Relaxed structures from a DFT study of CHCHO adsorbed on Ni(111)

They can include metastable forms and reference structures, such as a clean host or a free molecule. Learned potentials proposed many of the starting structures, and made any amorphous part.

A slab (C2H2Ni64O, net moment 39.6 μB), relaxed in rev-vdW-DF2 with the first 32 atoms held:
69
Lattice="9.8909 0 0 -4.9455 8.5658 0 0 0 22.5" pbc="T T F"
Ni 0 0 6
Ni 2.473 0 6
Ni 4.946 0 6
Ni 7.418 0 6
Ni -1.236 2.141 6
Ni 1.236 2.141 6
Ni 3.709 2.141 6
Ni 6.182 2.141 6
Ni -2.473 4.283 6
Ni 0 4.283 6
Ni 2.473 4.283 6
Ni 4.946 4.283 6
Ni -3.709 6.424 6
Ni -1.236 6.424 6
Ni 1.236 6.424 6
Ni 3.709 6.424 6
Ni 0 1.428 8.019
Ni 2.473 1.428 8.019
Ni 4.946 1.428 8.019
Ni 7.418 1.428 8.019
Ni -1.236 3.569 8.019
Ni 1.236 3.569 8.019
Ni 3.709 3.569 8.019
Ni 6.182 3.569 8.019
Ni -2.473 5.71 8.019
Ni 0 5.71 8.019
Ni 2.473 5.71 8.019
Ni 4.946 5.71 8.019
Ni -3.709 7.852 8.019
Ni -1.236 7.852 8.019
Ni 1.236 7.852 8.019
Ni 3.709 7.852 8.019
Ni 1.252 0.717 10.018
Ni 3.732 0.705 10.049
Ni 6.191 0.706 10.04
Ni 8.672 0.713 10.011
Ni -0.005 2.849 10.044
Ni 4.961 2.842 10.042
Ni 7.418 2.841 10.039
Ni 2.479 2.856 10.027
Ni -1.231 4.986 10.025
Ni 3.715 4.986 10.027
Ni 6.184 4.987 10.027
Ni -2.466 7.135 10.024
Ni 0.013 7.136 10.04
Ni 2.48 7.134 10.041
Ni 4.951 7.133 10.022
Ni 1.241 5.02 10.07
Ni 1.243 2.142 12.026
Ni 3.697 2.15 12.022
Ni -2.476 4.288 12.019
Ni -0.002 4.273 12.029
Ni 2.474 4.283 12.034
Ni 4.951 4.263 12.03
Ni -1.273 6.388 12.004
Ni 3.754 6.378 12.015
Ni 6.187 6.409 12.026
Ni -4.882 8.549 12.009
Ni 2.614 8.524 12.02
Ni -2.485 8.562 12.018
Ni -1.226 2.138 12.076
Ni 6.17 2.141 12.109
Ni 1.233 6.429 12.148
Ni -0.074 8.555 12.065
C 7.172 1.275 13.479
O 0.84 7.823 13.636
C 1.939 8.53 13.963
H 7.908 1.806 14.122
H 2.526 8.086 14.78

A slab (C2H2Ni64O, net moment 39.5 μB), relaxed in rev-vdW-DF2 with the first 32 atoms held:
69
Lattice="9.8909 0 0 -4.9455 8.5658 0 0 0 22.5" pbc="T T F"
Ni 0 0 6
Ni 2.473 0 6
Ni 4.946 0 6
Ni 7.418 0 6
Ni -1.236 2.141 6
Ni 1.236 2.141 6
Ni 3.709 2.141 6
Ni 6.182 2.141 6
Ni -2.473 4.283 6
Ni 0 4.283 6
Ni 2.473 4.283 6
Ni 4.946 4.283 6
Ni -3.709 6.424 6
Ni -1.236 6.424 6
Ni 1.236 6.424 6
Ni 3.709 6.424 6
Ni 0 1.428 8.019
Ni 2.473 1.428 8.019
Ni 4.946 1.428 8.019
Ni 7.418 1.428 8.019
Ni -1.236 3.569 8.019
Ni 1.236 3.569 8.019
Ni 3.709 3.569 8.019
Ni 6.182 3.569 8.019
Ni -2.473 5.71 8.019
Ni 0 5.71 8.019
Ni 2.473 5.71 8.019
Ni 4.946 5.71 8.019
Ni -3.709 7.852 8.019
Ni -1.236 7.852 8.019
Ni 1.236 7.852 8.019
Ni 3.709 7.852 8.019
Ni 1.238 0.715 10.024
Ni 3.712 0.711 10.027
Ni 6.186 0.711 10.025
Ni 8.664 0.715 10.026
Ni 2.479 2.862 10.033
Ni 4.95 2.853 10.024
Ni 7.426 2.855 10.028
Ni 3.716 4.997 10.028
Ni 6.192 4.997 10.027
Ni -2.467 7.134 10.023
Ni 0.012 7.132 10.034
Ni 2.48 7.136 10.027
Ni 4.937 7.129 10.048
Ni 0.008 2.872 10.054
Ni -1.216 4.988 10.054
Ni 1.241 4.994 10.051
Ni 0.011 0.001 12.025
Ni 4.947 0.009 12.022
Ni 7.426 0.032 12.017
Ni 1.255 2.12 12.01
Ni 3.724 2.131 12.023
Ni 6.189 2.139 12.025
Ni 8.656 2.131 12.02
Ni 4.983 4.265 12.018
Ni 7.412 4.281 12.021
Ni -3.699 6.425 12.025
Ni -1.245 6.444 12.01
Ni -2.469 8.564 12.026
Ni 2.526 4.263 12.057
Ni 3.722 6.428 12.085
Ni 1.25 6.47 12.057
Ni -0.012 4.272 12.158
C 2.343 5.615 13.47
O 0.3 4.477 14.045
H 3.182 6.099 14.031
C 1.367 5.102 14.371
H 1.516 5.24 15.458

A slab (C2H2Ni64O, net moment 39.4 μB), relaxed in rev-vdW-DF2 with the first 32 atoms held:
69
Lattice="9.8909 0 0 -4.9455 8.5658 0 0 0 22.5" pbc="T T F"
Ni 0 0 6
Ni 2.473 0 6
Ni 4.946 0 6
Ni 7.418 0 6
Ni -1.236 2.141 6
Ni 1.236 2.141 6
Ni 3.709 2.141 6
Ni 6.182 2.141 6
Ni -2.473 4.283 6
Ni 0 4.283 6
Ni 2.473 4.283 6
Ni 4.946 4.283 6
Ni -3.709 6.424 6
Ni -1.236 6.424 6
Ni 1.236 6.424 6
Ni 3.709 6.424 6
Ni 0 1.428 8.019
Ni 2.473 1.428 8.019
Ni 4.946 1.428 8.019
Ni 7.418 1.428 8.019
Ni -1.236 3.569 8.019
Ni 1.236 3.569 8.019
Ni 3.709 3.569 8.019
Ni 6.182 3.569 8.019
Ni -2.473 5.71 8.019
Ni 0 5.71 8.019
Ni 2.473 5.71 8.019
Ni 4.946 5.71 8.019
Ni -3.709 7.852 8.019
Ni -1.236 7.852 8.019
Ni 1.236 7.852 8.019
Ni 3.709 7.852 8.019
Ni 1.241 0.71 10.025
Ni 3.713 0.711 10.027
Ni 6.187 0.713 10.024
Ni 8.654 0.714 10.026
Ni 0.001 2.854 10.028
Ni 2.478 2.853 10.025
Ni 4.95 2.862 10.034
Ni 1.235 4.996 10.026
Ni 3.712 4.997 10.028
Ni -2.476 7.131 10.033
Ni 0.002 7.133 10.024
Ni 2.488 7.129 10.046
Ni 4.947 7.135 10.028
Ni 7.42 2.87 10.053
Ni -1.249 4.987 10.053
Ni 6.187 4.994 10.053
Ni 0.001 0.03 12.018
Ni 2.48 0.007 12.022
Ni 7.415 0 12.024
Ni -1.226 2.128 12.02
Ni 1.24 2.138 12.026
Ni 3.705 2.13 12.022
Ni 6.175 2.118 12.009
Ni 0.015 4.28 12.021
Ni 2.446 4.266 12.018
Ni -1.222 6.44 12.01
Ni 1.234 6.426 12.024
Ni 0.003 8.563 12.027
Ni 4.901 4.263 12.061
Ni 3.703 6.427 12.082
Ni -3.715 6.472 12.061
Ni -2.449 4.268 12.159
C 5.095 5.63 13.471
O 7.107 4.434 14.045
H 4.258 6.114 14.034
C 6.031 5.044 14.371
H 5.84 5.108 15.459

A slab (C2H2Ni64O, net moment 39.5 μB), relaxed in rev-vdW-DF2 with the first 32 atoms held:
69
Lattice="9.8909 0 0 -4.9455 8.5658 0 0 0 22.5" pbc="T T F"
Ni 0 0 6
Ni 2.473 0 6
Ni 4.946 0 6
Ni 7.418 0 6
Ni -1.236 2.141 6
Ni 1.236 2.141 6
Ni 3.709 2.141 6
Ni 6.182 2.141 6
Ni -2.473 4.283 6
Ni 0 4.283 6
Ni 2.473 4.283 6
Ni 4.946 4.283 6
Ni -3.709 6.424 6
Ni -1.236 6.424 6
Ni 1.236 6.424 6
Ni 3.709 6.424 6
Ni 0 1.428 8.019
Ni 2.473 1.428 8.019
Ni 4.946 1.428 8.019
Ni 7.418 1.428 8.019
Ni -1.236 3.569 8.019
Ni 1.236 3.569 8.019
Ni 3.709 3.569 8.019
Ni 6.182 3.569 8.019
Ni -2.473 5.71 8.019
Ni 0 5.71 8.019
Ni 2.473 5.71 8.019
Ni 4.946 5.71 8.019
Ni -3.709 7.852 8.019
Ni -1.236 7.852 8.019
Ni 1.236 7.852 8.019
Ni 3.709 7.852 8.019
Ni 1.241 0.709 10.025
Ni 3.713 0.707 10.026
Ni 6.188 0.71 10.027
Ni 8.661 0.709 10.022
Ni 0.004 2.863 10.041
Ni 2.478 2.852 10.028
Ni 4.953 2.855 10.026
Ni 7.419 2.855 10.025
Ni -1.237 4.997 10.022
Ni 1.232 4.99 10.041
Ni 3.715 4.995 10.026
Ni 0 7.138 10.025
Ni 2.48 7.135 10.022
Ni 6.194 5 10.056
Ni -2.47 7.126 10.056
Ni 4.969 7.124 10.057
Ni -0.003 0.014 12.017
Ni 2.483 0.021 12.012
Ni 4.952 0.003 12.02
Ni 1.245 2.143 12.023
Ni 3.715 2.138 12.029
Ni 6.183 2.135 12.02
Ni 8.655 2.11 12.016
Ni 2.476 4.274 12.023
Ni 4.933 4.264 12.012
Ni 1.264 6.44 12.016
Ni 3.695 6.42 12.018
Ni 2.476 8.564 12.024
Ni 7.443 4.237 12.07
Ni 0.007 4.279 12.087
Ni -1.184 6.425 12.07
Ni 6.156 6.44 12.155
C -1.401 5.089 13.505
O -3.429 6.272 14.043
H -0.571 4.609 14.076
C -2.361 5.658 14.388
H -2.199 5.579 15.479
